Relaxed surfaces of NiLi2Pt3 (P-62m)

Miller indices refer to the conventional cell with roughly a = 4.7 Å, c = 4.2 Å. A slab's termination, or an adsorbate's site, needn't be the most stable one. Unless it was free, the lattice is the bulk crystal's, which may come from another functional.

A (0001) slab (24 Li, 12 Ni and 36 Pt atoms, net moment 15.9 μB), relaxed in r2SCAN with the first 24 atoms held:
72
Lattice="8.182 0 0 0 9.4409 0 0 0 24.7664" pbc="T T F"
Li 1.372 2.363 11.324
Ni 4.091 2.376 11.324
Li 6.81 2.363 11.324
Ni 0 4.712 11.324
Li 2.735 4.717 11.324
Li 5.447 4.717 11.324
Li 1.372 7.083 11.324
Ni 4.091 7.097 11.324
Li 6.81 7.083 11.324
Ni 0 9.433 11.324
Li 2.735 9.437 11.324
Li 5.447 9.437 11.324
Pt 0 1.561 13.443
Pt 2.738 1.582 13.433
Pt 5.444 1.582 13.433
Pt 1.353 3.942 13.428
Pt 4.091 3.921 13.418
Pt 6.829 3.942 13.428
Pt 0 6.282 13.443
Pt 2.738 6.302 13.433
Pt 5.444 6.302 13.433
Pt 4.091 8.642 13.418
Pt 1.353 8.662 13.428
Pt 6.829 8.662 13.428
Li 1.354 2.368 7.046
Li 6.828 2.368 7.046
Li 1.354 7.088 7.046
Li 6.828 7.088 7.046
Li 2.718 0.005 7.055
Li 5.464 0.005 7.055
Li 2.718 4.725 7.055
Li 5.464 4.725 7.055
Ni 0 0.01 7.187
Ni 4.091 2.368 7.19
Ni 0 4.73 7.187
Ni 4.091 7.089 7.19
Pt 0 1.567 9.21
Pt 2.735 1.584 9.213
Pt 5.447 1.584 9.213
Pt 1.354 3.942 9.219
Pt 4.091 3.929 9.223
Pt 6.828 3.942 9.219
Pt 0 6.287 9.21
Pt 2.735 6.305 9.213
Pt 5.447 6.305 9.213
Pt 4.091 8.649 9.223
Pt 1.354 8.662 9.219
Pt 6.828 8.662 9.219
Li 2.721 0.003 15.546
Li 5.461 0.003 15.546
Li 2.721 4.723 15.546
Li 5.461 4.723 15.546
Ni 0 0.015 15.56
Ni 4.091 2.348 15.555
Li 1.357 2.361 15.553
Li 6.825 2.361 15.553
Ni 0 4.736 15.56
Li 1.357 7.081 15.553
Ni 4.091 7.069 15.555
Li 6.825 7.081 15.553
Pt 4.091 3.93 17.544
Pt 4.091 8.65 17.544
Pt 0 1.569 17.559
Pt 2.732 1.58 17.552
Pt 5.45 1.58 17.552
Pt 1.358 3.94 17.551
Pt 6.824 3.94 17.551
Pt 0 6.289 17.559
Pt 2.732 6.3 17.552
Pt 5.45 6.3 17.552
Pt 1.358 8.66 17.551
Pt 6.824 8.66 17.551

A (11-21) slab (16 Li, 8 Ni and 24 Pt atoms, net moment 9.5 μB), relaxed in r2SCAN with the first 18 atoms held:
48
Lattice="6.3298 0 0 1.0416 6.2435 0 0 0 28.9791" pbc="T T F"
Pt 5.521 1.088 11.577
Pt 3.737 3.165 11.564
Pt 1.982 5.267 11.577
Li 3.516 1.201 13.281
Li 1.763 3.27 13.281
Ni 6.324 5.356 13.278
Pt 0.948 0.803 13.611
Pt 5.509 2.894 13.633
Pt 3.761 4.958 13.633
Li 5.28 0.908 15.346
Li 1.765 5.058 15.346
Ni 3.527 2.988 15.357
Pt 2.701 0.515 15.695
Pt 0.952 2.579 15.695
Pt 5.498 4.657 15.682
Ni 0.713 0.604 17.396
Li 5.276 2.693 17.399
Li 3.524 4.761 17.399
Li 4.683 2.023 6.881
Li 2.766 4.286 6.881
Ni 7.357 6.231 7.233
Pt 1.863 1.578 7.513
Pt 6.563 3.776 7.527
Pt 4.805 5.852 7.527
Ni 4.518 3.827 9.045
Li 6.299 1.78 9.175
Li 2.792 5.92 9.175
Pt 3.748 1.418 9.501
Pt 2.015 3.463 9.501
Pt 6.549 5.547 9.54
Ni 1.772 1.501 11.24
Li 6.33 3.555 11.217
Li 4.548 5.659 11.217
Pt 4.478 0.202 17.744
Pt 2.707 2.293 17.719
Pt 0.936 4.384 17.744
Li 2.532 0.31 19.454
Li 0.722 2.446 19.454
Ni 5.308 4.496 19.537
Pt 4.467 1.992 19.785
Pt 2.7 4.079 19.785
Pt 7.257 6.147 19.798
Ni 2.526 2.139 21.536
Pt 6.37 1.822 21.704
Pt 2.845 5.983 21.704
Pt 4.491 3.804 21.78
Li 4.334 0.179 21.912
Li 0.89 4.246 21.912

A (10-10) slab (24 Li, 12 Ni and 36 Pt atoms, net moment 15 μB), relaxed in r2SCAN:
72
Lattice="6.3298 0 0 1.4385 12.5761 0 0 0 25.1315" pbc="T T F"
Li 0.163 0.144 6.747
Li 0.883 6.432 6.747
Li 3.686 3.286 6.75
Li 4.405 9.574 6.75
Pt 3.772 0.537 7.25
Pt 0.964 3.684 7.25
Pt 4.491 6.825 7.25
Pt 1.683 9.972 7.25
Ni 1.747 1.557 8.353
Pt 5.51 2.087 8.446
Ni 5.27 4.699 8.355
Pt 2.702 5.234 8.446
Ni 2.466 7.845 8.353
Pt 6.229 8.375 8.446
Ni 5.989 10.987 8.355
Pt 3.421 11.522 8.446
Li 3.481 3.103 9.74
Li 7.006 6.247 9.748
Li 4.2 9.391 9.74
Li 7.725 12.535 9.748
Pt 3.707 0.487 9.886
Pt 0.907 3.625 9.886
Pt 4.426 6.775 9.886
Pt 1.626 9.913 9.886
Li 1.729 1.54 11.165
Pt 5.478 2.048 11.215
Li 5.256 4.686 11.19
Pt 2.659 5.207 11.215
Li 2.448 7.828 11.165
Pt 6.198 8.336 11.215
Li 5.975 10.974 11.19
Pt 3.378 11.495 11.215
Pt 3.722 0.494 12.57
Ni 3.509 3.128 12.588
Pt 0.916 3.639 12.57
Ni 7.032 6.271 12.553
Pt 4.442 6.782 12.57
Ni 4.228 9.416 12.588
Pt 1.635 9.928 12.57
Ni 7.751 12.559 12.553
Li 1.732 1.543 13.95
Pt 5.464 2.063 13.925
Pt 2.673 5.191 13.925
Li 2.452 7.832 13.95
Pt 6.183 8.351 13.925
Pt 3.392 11.479 13.925
Li 5.253 4.684 13.975
Li 5.972 10.972 13.975
Pt 3.712 0.48 15.254
Pt 0.901 3.631 15.254
Pt 4.432 6.768 15.254
Pt 1.62 9.919 15.254
Li 3.481 3.103 15.393
Li 7.005 6.247 15.398
Li 4.2 9.391 15.393
Li 7.724 12.535 15.398
Pt 5.507 2.09 16.694
Pt 2.705 5.231 16.694
Pt 6.227 8.378 16.694
Pt 3.424 11.519 16.694
Ni 1.745 1.555 16.785
Ni 5.272 4.701 16.787
Ni 2.465 7.843 16.785
Ni 5.991 10.989 16.787
Pt 3.769 0.54 17.89
Pt 0.966 3.68 17.89
Pt 4.488 6.828 17.89
Pt 1.686 9.969 17.89
Li 0.161 0.142 18.389
Li 3.688 3.288 18.392
Li 0.88 6.43 18.389
Li 4.407 9.576 18.392

A (10-11) slab (32 Li, 16 Ni and 48 Pt atoms, net moment 20.5 μB), relaxed in r2SCAN:
96
Lattice="9.4409 0 0 4.7186 11.7458 0 0 0 25.9607" pbc="T T F"
Pt 1.505 1.48 7.352
Pt 6.226 1.48 7.352
Li 4.632 4.738 7.39
Li 9.352 4.738 7.39
Li 7.157 10.751 7.409
Li 11.877 10.751 7.409
Pt 3.875 2.331 8.16
Pt 8.595 2.331 8.16
Pt 6.426 8.186 8.303
Pt 11.146 8.186 8.303
Ni 6.914 5.881 8.645
Ni 11.635 5.881 8.645
Ni 4.784 11.701 8.573
Ni 9.504 11.701 8.573
Pt 1.56 3.457 9.05
Pt 6.281 3.457 9.05
Pt 4.025 9.282 9.057
Pt 8.746 9.282 9.057
Li 4.557 6.802 9.384
Li 9.278 6.802 9.384
Li 2.389 0.877 9.564
Li 7.109 0.877 9.564
Pt 3.898 4.394 9.988
Pt 8.619 4.394 9.988
Pt 6.347 10.236 10.029
Pt 11.068 10.236 10.029
Li 4.73 1.899 10.501
Li 9.451 1.899 10.501
Li 7.085 7.778 10.599
Li 11.806 7.778 10.599
Pt 6.277 5.301 11.027
Pt 10.997 5.301 11.027
Pt 8.713 11.164 11.031
Pt 13.433 11.164 11.031
Ni 2.351 2.852 11.48
Ni 7.072 2.852 11.48
Ni 4.733 8.705 11.484
Ni 9.453 8.705 11.484
Pt 1.612 0.412 12.006
Pt 6.332 0.412 12.006
Pt 3.94 6.254 12.001
Pt 8.661 6.254 12.001
Li 4.711 3.791 12.457
Li 9.432 3.791 12.457
Li 7.108 9.69 12.487
Li 11.828 9.69 12.487
Pt 3.942 1.339 12.96
Pt 8.662 1.339 12.96
Pt 6.294 7.19 12.996
Pt 11.014 7.19 12.996
Li 2.347 4.753 13.483
Li 7.068 4.753 13.483
Li 4.757 10.612 13.458
Li 9.478 10.612 13.458
Pt 1.588 2.288 13.941
Pt 6.308 2.288 13.941
Pt 3.961 8.149 13.919
Pt 8.682 8.149 13.919
Ni 4.74 5.684 14.448
Ni 9.46 5.684 14.448
Ni 7.111 11.592 14.467
Ni 11.831 11.592 14.467
Pt 3.922 3.247 14.912
Pt 8.643 3.247 14.912
Pt 6.344 9.124 14.905
Pt 11.065 9.124 14.905
Li 4.724 0.779 15.358
Li 9.445 0.779 15.358
Li 7.112 6.647 15.442
Li 11.832 6.647 15.442
Pt 6.26 4.161 15.944
Pt 10.981 4.161 15.944
Pt 8.702 10.066 15.895
Pt 13.423 10.066 15.895
Li 4.755 7.653 16.342
Li 9.476 7.653 16.342
Li 2.202 1.743 16.547
Li 6.923 1.743 16.547
Pt 3.923 5.081 16.893
Pt 8.644 5.081 16.893
Pt 6.377 11.008 16.882
Pt 11.097 11.008 16.882
Ni 4.533 2.666 17.314
Ni 9.253 2.666 17.314
Ni 7.128 8.597 17.354
Ni 11.849 8.597 17.354
Pt 4.055 0.35 17.646
Pt 8.776 0.35 17.646
Pt 6.23 6.223 17.773
Pt 10.95 6.223 17.773
Li 4.801 9.55 18.538
Li 9.521 9.55 18.538
Li 2.293 3.855 18.572
Li 7.013 3.855 18.572
Pt 3.861 7.081 18.569
Pt 8.582 7.081 18.569

A (21-31) slab (16 Li, 8 Ni and 24 Pt atoms, net moment 9.9 μB), relaxed in r2SCAN with the first 18 atoms held:
48
Lattice="6.3298 0 0 2.4801 8.8579 0 0 0 25.5708" pbc="T T F"
Ni 3.527 6.57 10.735
Pt 0.229 0.172 10.963
Li 5.276 8.577 11.212
Pt 1.982 2.216 11.462
Li 4.561 1.747 11.7
Pt 3.761 4.242 11.932
Ni 6.324 3.764 12.171
Pt 5.498 6.257 12.406
Li 1.765 5.797 12.656
Pt 7.27 8.281 12.915
Li 3.524 7.816 13.136
Pt 6.563 1.456 13.382
Ni 2.808 0.992 13.637
Pt 1.99 3.452 13.866
Li 4.557 2.999 14.115
Pt 3.742 5.496 14.365
Li 6.321 5.026 14.602
Pt 5.522 7.521 14.834
Li 6.546 1.07 7.065
Pt 3.86 1.822 7.248
Pt 5.738 3.6 7.75
Ni 1.819 3.196 7.883
Li 3.626 5.205 7.917
Li 5.524 7.506 8.131
Pt 7.412 5.63 8.19
Pt 2.729 7.707 8.611
Pt 2.015 0.875 9.014
Ni 4.611 0.463 9.193
Pt 3.761 2.968 9.582
Li 6.351 2.441 9.781
Pt 5.511 5.035 10.018
Li 1.82 4.554 10.241
Pt 7.257 7.048 10.484
Ni 8.063 7.062 15.173
Pt 4.768 0.648 15.302
Li 1.016 0.24 15.531
Pt 6.538 2.711 15.746
Li 2.784 2.345 16.059
Pt 1.987 4.811 16.332
Ni 4.509 4.354 16.618
Pt 3.745 6.813 16.721
Pt 2.909 0.064 17.197
Li 6.271 6.357 17.254
Pt 4.768 1.968 17.621
Li 8.229 8.361 17.77
Ni 1.064 1.553 17.859
Pt 6.533 3.913 18.065
Li 2.942 3.764 18.607

A (10-13) slab (32 Li, 16 Ni and 48 Pt atoms, net moment 20.2 μB), relaxed in r2SCAN with the first 36 atoms held:
96
Lattice="9.4409 0 0 -2.3611 12.9762 0 0 0 24.6116" pbc="T T F"
Pt 1.581 1.907 10.43
Pt 6.301 1.907 10.43
Li 2.356 9.021 10.647
Li 7.076 9.021 10.647
Pt 3.92 3.181 10.883
Pt 8.641 3.181 10.883
Li 0.002 10.311 11.09
Li 4.722 10.311 11.09
Pt 1.581 4.465 11.308
Pt 6.301 4.465 11.308
Ni 2.351 11.608 11.535
Ni 7.072 11.608 11.535
Pt -0.78 5.774 11.763
Pt 3.941 5.774 11.763
Li 0.002 12.905 11.981
Li 4.722 12.905 11.981
Pt 1.56 7.059 12.188
Pt 6.281 7.059 12.188
Li -0.004 1.219 12.424
Li 4.717 1.219 12.424
Pt -0.78 8.333 12.641
Pt 3.941 8.333 12.641
Ni 2.376 2.501 12.864
Ni 7.097 2.501 12.864
Pt 1.581 9.645 13.087
Pt 6.301 9.645 13.087
Li -0.004 3.783 13.304
Li 4.717 3.783 13.304
Pt -0.8 10.92 13.54
Pt 3.92 10.92 13.54
Li 2.363 5.073 13.747
Li 7.083 5.073 13.747
Pt 1.581 12.204 13.965
Pt 6.301 12.204 13.965
Ni -0.008 6.37 14.192
Ni 4.712 6.37 14.192
Li 0.068 11.353 7.015
Li 4.788 11.353 7.015
Pt 1.664 5.799 7.598
Pt 6.385 5.799 7.598
Ni -2.348 12.925 7.636
Ni 2.372 12.925 7.636
Li 2.344 1.231 7.921
Li 7.065 1.231 7.921
Pt -0.737 7.124 7.904
Pt 3.983 7.124 7.904
Li -0.014 2.681 8.303
Li 4.706 2.681 8.303
Pt 1.587 8.397 8.3
Pt 6.307 8.397 8.3
Pt -0.793 9.669 8.733
Pt 3.928 9.669 8.733
Ni 2.232 3.91 8.93
Ni 6.953 3.91 8.93
Pt 1.595 10.982 9.1
Pt 6.315 10.982 9.1
Li -0.11 5.156 9.288
Li 4.611 5.156 9.288
Pt -0.784 12.264 9.537
Pt 3.936 12.264 9.537
Li 2.374 6.477 9.809
Li 7.094 6.477 9.809
Pt 3.95 0.606 9.964
Pt 8.67 0.606 9.964
Ni 0.036 7.713 10.203
Ni 4.757 7.713 10.203
Pt 1.577 0.522 14.436
Pt 6.297 0.522 14.436
Li 2.336 7.654 14.628
Li 7.056 7.654 14.628
Pt 3.921 1.82 14.877
Pt 8.642 1.82 14.877
Li -0.026 8.926 15.036
Li 4.695 8.926 15.036
Pt 1.564 3.111 15.294
Pt 6.285 3.111 15.294
Ni 2.345 10.212 15.505
Ni 7.066 10.212 15.505
Pt 3.884 4.415 15.682
Pt 8.604 4.415 15.682
Li 0.042 11.44 16.043
Li 4.762 11.44 16.043
Pt 1.529 5.678 16.095
Pt 6.249 5.678 16.095
Pt -0.831 6.927 16.504
Pt 3.89 6.927 16.504
Li -2.318 12.77 16.541
Li 2.402 12.77 16.541
Ni 2.383 1.176 16.769
Ni 7.103 1.176 16.769
Pt 1.489 8.283 16.905
Pt 6.21 8.283 16.905
Pt -0.901 9.425 17.297
Pt 3.819 9.425 17.297
Li 0.059 2.735 17.394
Li 4.779 2.735 17.394
